Relaxed structures: P63mc ZnO(10-10) on R-3m AgScO2(11-20)

4 cells of ZnO(10-10) on 2 of AgScO2(11-20), with [1-210] along [1-10-1]; the film is strained by +2.1% and −0.1% in the plane and −1.0% along its normal. The learned potential PET-MAD placed the film on the substrate, for up to three pairs of terminations. DFT then relaxed up to 6 Å on each side of the interface, with the rest of the substrate held and the rest of the film rigid, and the same atoms of each slab alone.

The interface (24 Ag, 112 O, 24 Sc and 64 Zn atoms), relaxed in r2SCAN+rVV10:
224
Lattice="1.8472 6.1907 0 -11.083 0 0 0 0 53.76" pbc="T T F"
O -6.314 4.132 7.142
O -0.773 4.132 7.142
O -8.467 2.045 7.152
O -2.925 2.045 7.152
Sc -4.62 3.088 7.272
Sc 0.921 3.088 7.272
Ag -6.465 6.184 7.269
Ag -0.923 6.184 7.269
Sc -7.39 3.092 8.57
Sc -1.848 3.092 8.57
O -5.545 2.062 8.699
O -0.003 2.062 8.699
O -9.235 4.122 8.693
O -3.693 4.122 8.693
Ag -3.697 6.187 8.793
Ag 1.845 6.187 8.793
O -8.314 2.082 10.288
O -2.773 2.082 10.288
Sc -4.619 3.095 10.33
Sc 0.922 3.095 10.33
O -6.463 4.108 10.286
O -0.922 4.108 10.286
Ag -6.464 6.19 10.317
Ag -0.923 6.19 10.317
Ag -5.542 0 11.875
Ag 0 0 11.875
O -5.542 2.067 11.875
O 0 2.067 11.875
Sc -7.389 3.095 11.875
Sc -1.847 3.095 11.875
O -9.236 4.124 11.875
O -3.694 4.124 11.875
Ag -8.312 0 13.475
Ag -2.771 0 13.475
O -8.312 2.067 13.475
O -2.771 2.067 13.475
Sc -4.618 3.095 13.475
Sc 0.924 3.095 13.475
O -6.465 4.124 13.475
O -0.924 4.124 13.475
Ag -5.542 0 15.075
Ag 0 0 15.075
O -5.542 2.067 15.075
O 0 2.067 15.075
Sc -7.389 3.095 15.075
Sc -1.847 3.095 15.075
O -9.236 4.124 15.075
O -3.694 4.124 15.075
Ag -8.312 0 16.674
Ag -2.771 0 16.674
O -8.312 2.067 16.674
O -2.771 2.067 16.674
Sc -4.618 3.095 16.674
Sc 0.924 3.095 16.674
O -6.465 4.124 16.674
O -0.924 4.124 16.674
Ag -5.542 0 18.274
Ag 0 0 18.274
O -5.542 2.067 18.274
O 0 2.067 18.274
Sc -7.389 3.095 18.274
Sc -1.847 3.095 18.274
O -9.236 4.124 18.274
O -3.694 4.124 18.274
O -8.311 2.067 19.867
O -2.769 2.068 19.861
Sc -10.153 3.094 19.877
Sc -4.624 3.095 19.877
O -6.467 4.117 19.876
O -0.927 4.122 19.864
Ag -6.466 6.188 19.855
Ag -0.924 6.19 19.852
Ag -11.071 0.017 21.313
Ag -3.715 6.15 21.322
O -5.559 2.032 21.425
Sc -1.844 3.087 21.439
O -9.218 4.134 21.445
O 0.005 2.088 21.457
Sc -7.391 3.084 21.482
O -3.706 4.081 21.484
Ag -6.409 6.157 23.007
Ag -0.87 6.176 23.044
O -2.748 2.037 23.051
O -8.331 2.06 23.07
Sc -4.658 2.973 23.105
Sc -10.128 3.142 23.113
O -6.453 4.065 23.107
O -0.934 4.126 23.063
Ag -10.919 0.019 24.13
Ag -3.624 6.026 24.151
O -0.028 2.053 24.541
O -5.629 1.894 24.554
Sc -1.858 3.084 24.552
O -9.187 4.174 24.646
Sc -7.406 3.033 24.706
O -3.709 3.992 24.653
O -7.779 1.511 26.301
O -6.701 4.284 26.315
O -0.715 5.916 26.317
Zn -4.739 3.903 26.354
Zn 1.069 5.179 26.352
Zn -5.862 1 26.463
Zn 0.232 2.185 26.495
O -1.681 2.902 26.564
Zn -6.893 6.128 27.082
O -10.681 0.378 27.227
Zn -2.768 1.408 27.262
O -4.598 2.195 27.338
Zn -1.883 4.724 27.311
O -3.77 5.395 27.26
O -9.795 3.538 27.402
Zn -7.891 3.121 27.476
O -6.32 5.982 29.034
Zn -0.235 0.685 29.094
O -2.119 1.305 29.145
Zn -4.414 5.437 29.13
Zn -5.278 2.332 29.175
O -7.183 2.87 29.238
Zn 0.614 3.823 29.22
O -1.247 4.446 29.169
Zn -8.339 1.486 30.049
O -10.239 2.046 30.048
Zn -2.32 3.05 30.039
O -5.142 0.582 30.056
O -4.196 3.709 30.054
Zn -7.384 4.66 30.054
O -9.296 5.165 30.058
Zn -1.406 6.181 30.068
Zn -5.786 0.744 31.902
O -7.685 1.331 31.907
Zn 0.217 2.292 31.902
O -1.681 2.879 31.907
Zn -4.862 3.839 31.902
O -6.761 4.427 31.907
Zn 1.141 5.387 31.902
O -0.758 5.974 31.907
O -10.688 0.555 32.818
Zn -2.783 1.521 32.823
O -4.685 2.103 32.818
Zn -7.863 3.068 32.823
O -9.764 3.651 32.818
Zn -1.86 4.616 32.823
O -3.761 5.198 32.818
Zn -6.939 6.164 32.823
Zn -0.244 0.744 34.674
O -2.143 1.331 34.679
Zn -5.324 2.292 34.674
O -7.223 2.879 34.679
Zn 0.679 3.839 34.674
O -1.22 4.427 34.679
Zn -4.401 5.387 34.674
O -6.299 5.974 34.679
O -5.147 0.555 35.589
Zn -8.325 1.521 35.594
O -10.226 2.103 35.589
Zn -2.322 3.068 35.594
O -4.223 3.651 35.589
Zn -7.401 4.616 35.594
O -9.303 5.198 35.589
Zn -1.398 6.164 35.594
Zn -5.786 0.744 37.445
Zn 0.217 2.292 37.445
Zn -4.862 3.839 37.445
Zn 1.141 5.387 37.445
O -7.685 1.331 37.45
O -1.681 2.879 37.45
O -6.761 4.427 37.45
O -0.758 5.974 37.45
O -10.688 0.555 38.361
Zn -2.783 1.521 38.366
O -4.685 2.103 38.361
Zn -7.863 3.068 38.366
O -9.764 3.651 38.361
Zn -1.86 4.616 38.366
O -3.761 5.198 38.361
Zn -6.939 6.164 38.366
Zn -0.244 0.744 40.217
O -2.143 1.331 40.222
Zn -5.324 2.292 40.217
O -7.223 2.879 40.222
Zn 0.679 3.839 40.217
O -1.22 4.427 40.222
Zn -4.401 5.387 40.217
O -6.299 5.974 40.222
O -5.147 0.555 41.133
Zn -8.325 1.521 41.138
O -10.226 2.103 41.133
Zn -2.322 3.068 41.138
O -4.223 3.651 41.133
Zn -7.401 4.616 41.138
O -9.303 5.198 41.133
Zn -1.398 6.164 41.138
Zn -5.769 0.743 43.008
O -7.668 1.329 42.984
Zn 0.235 2.29 43.008
O -1.664 2.877 42.984
Zn -4.845 3.838 43.008
O -6.744 4.425 42.984
Zn 1.158 5.386 43.008
O -0.741 5.972 42.984
Zn -2.798 1.529 43.836
Zn -7.878 3.077 43.836
Zn -1.875 4.625 43.836
Zn -6.954 6.172 43.836
O -10.681 0.556 43.903
O -4.678 2.104 43.903
O -9.757 3.651 43.903
O -3.754 5.199 43.903
O -2.133 1.333 45.739
O -7.213 2.881 45.739
O -1.21 4.428 45.739
O -6.289 5.976 45.739
Zn -0.245 0.751 45.852
Zn -5.324 2.299 45.852
Zn 0.679 3.847 45.852
Zn -4.401 5.395 45.852
Zn -3.421 0.03 46.308
Zn -8.5 1.577 46.308
Zn -2.497 3.125 46.308
Zn -7.577 4.673 46.308
O -5.153 0.564 46.621
O -10.233 2.112 46.621
O -4.23 3.659 46.621
O -9.309 5.207 46.621

The strained slab of P63mc ZnO(10-10) alone (64 O and 64 Zn atoms), relaxed in r2SCAN+rVV10:
128
Lattice="1.8472 6.1907 0 -11.083 0 0 0 0 33.6" pbc="T T F"
O -7.688 1.332 6.698
O -1.684 2.88 6.698
O -6.764 4.428 6.698
O -0.761 5.976 6.699
Zn -5.955 0.798 7.013
Zn 0.048 2.346 7.013
Zn -5.032 3.894 7.013
Zn 0.971 5.441 7.013
Zn -2.78 1.522 7.468
Zn -7.86 3.069 7.468
Zn -1.857 4.617 7.468
Zn -6.936 6.164 7.468
O -10.673 0.554 7.582
O -4.669 2.101 7.582
O -9.749 3.649 7.582
O -3.746 5.197 7.582
O -2.134 1.325 9.416
O -7.214 2.873 9.416
O -1.211 4.421 9.416
O -6.29 5.968 9.416
Zn -0.256 0.749 9.485
Zn -5.335 2.297 9.485
Zn 0.668 3.845 9.485
Zn -4.412 5.392 9.485
O -5.125 0.549 10.337
Zn -8.305 1.512 10.313
O -10.205 2.096 10.337
Zn -2.302 3.06 10.313
O -4.202 3.644 10.337
Zn -7.381 4.607 10.313
O -9.281 5.192 10.337
Zn -1.378 6.155 10.313
Zn -5.782 0.739 12.183
O -7.681 1.327 12.188
Zn 0.221 2.287 12.183
O -1.678 2.874 12.188
Zn -4.858 3.835 12.183
O -6.757 4.422 12.188
Zn 1.145 5.382 12.183
O -0.754 5.97 12.188
O -10.684 0.551 13.099
Zn -2.779 1.516 13.104
O -4.681 2.098 13.099
Zn -7.859 3.064 13.104
O -9.761 3.646 13.099
Zn -1.856 4.611 13.104
O -3.757 5.194 13.099
Zn -6.936 6.159 13.104
Zn -0.24 0.739 14.955
O -2.139 1.327 14.96
Zn -5.32 2.287 14.955
O -7.219 2.874 14.96
Zn 0.683 3.835 14.955
O -1.216 4.422 14.96
Zn -4.397 5.382 14.955
O -6.296 5.97 14.96
O -5.143 0.551 15.87
Zn -8.321 1.516 15.875
O -10.222 2.098 15.87
Zn -2.318 3.064 15.875
O -4.219 3.646 15.87
Zn -7.397 4.611 15.875
O -9.299 5.194 15.87
Zn -1.394 6.159 15.875
Zn -5.782 0.739 17.726
O -7.681 1.327 17.732
Zn 0.221 2.287 17.726
O -1.678 2.874 17.732
Zn -4.858 3.835 17.726
O -6.757 4.422 17.732
Zn 1.145 5.382 17.726
O -0.754 5.97 17.732
O -10.684 0.551 18.642
Zn -2.779 1.516 18.647
O -4.681 2.098 18.642
Zn -7.859 3.064 18.647
O -9.761 3.646 18.642
Zn -1.856 4.611 18.647
O -3.757 5.194 18.642
Zn -6.936 6.159 18.647
Zn -0.24 0.739 20.498
O -2.139 1.327 20.503
Zn -5.32 2.287 20.498
O -7.219 2.874 20.503
Zn 0.683 3.835 20.498
O -1.216 4.422 20.503
Zn -4.397 5.382 20.498
O -6.296 5.97 20.503
O -5.143 0.551 21.413
Zn -8.321 1.516 21.419
O -10.222 2.098 21.413
Zn -2.318 3.064 21.419
O -4.219 3.646 21.413
Zn -7.397 4.611 21.419
O -9.299 5.194 21.413
Zn -1.394 6.159 21.419
Zn -5.765 0.738 23.289
O -7.664 1.325 23.265
Zn 0.239 2.285 23.289
O -1.661 2.872 23.265
Zn -4.841 3.833 23.289
O -6.74 4.42 23.265
Zn 1.162 5.381 23.289
O -0.737 5.968 23.265
Zn -2.794 1.525 24.117
Zn -7.874 3.072 24.117
Zn -1.871 4.62 24.117
Zn -6.951 6.168 24.117
O -10.677 0.551 24.184
O -4.674 2.099 24.184
O -9.754 3.647 24.184
O -3.75 5.194 24.184
O -2.129 1.328 26.02
O -7.209 2.876 26.02
O -1.206 4.424 26.02
O -6.285 5.971 26.02
Zn -0.241 0.747 26.133
Zn -5.32 2.295 26.133
Zn 0.683 3.842 26.133
Zn -4.397 5.39 26.133
Zn -3.417 0.025 26.589
Zn -8.496 1.573 26.589
Zn -2.493 3.12 26.589
Zn -7.573 4.668 26.589
O -5.149 0.559 26.902
O -10.229 2.107 26.902
O -4.226 3.655 26.902
O -9.305 5.202 26.902
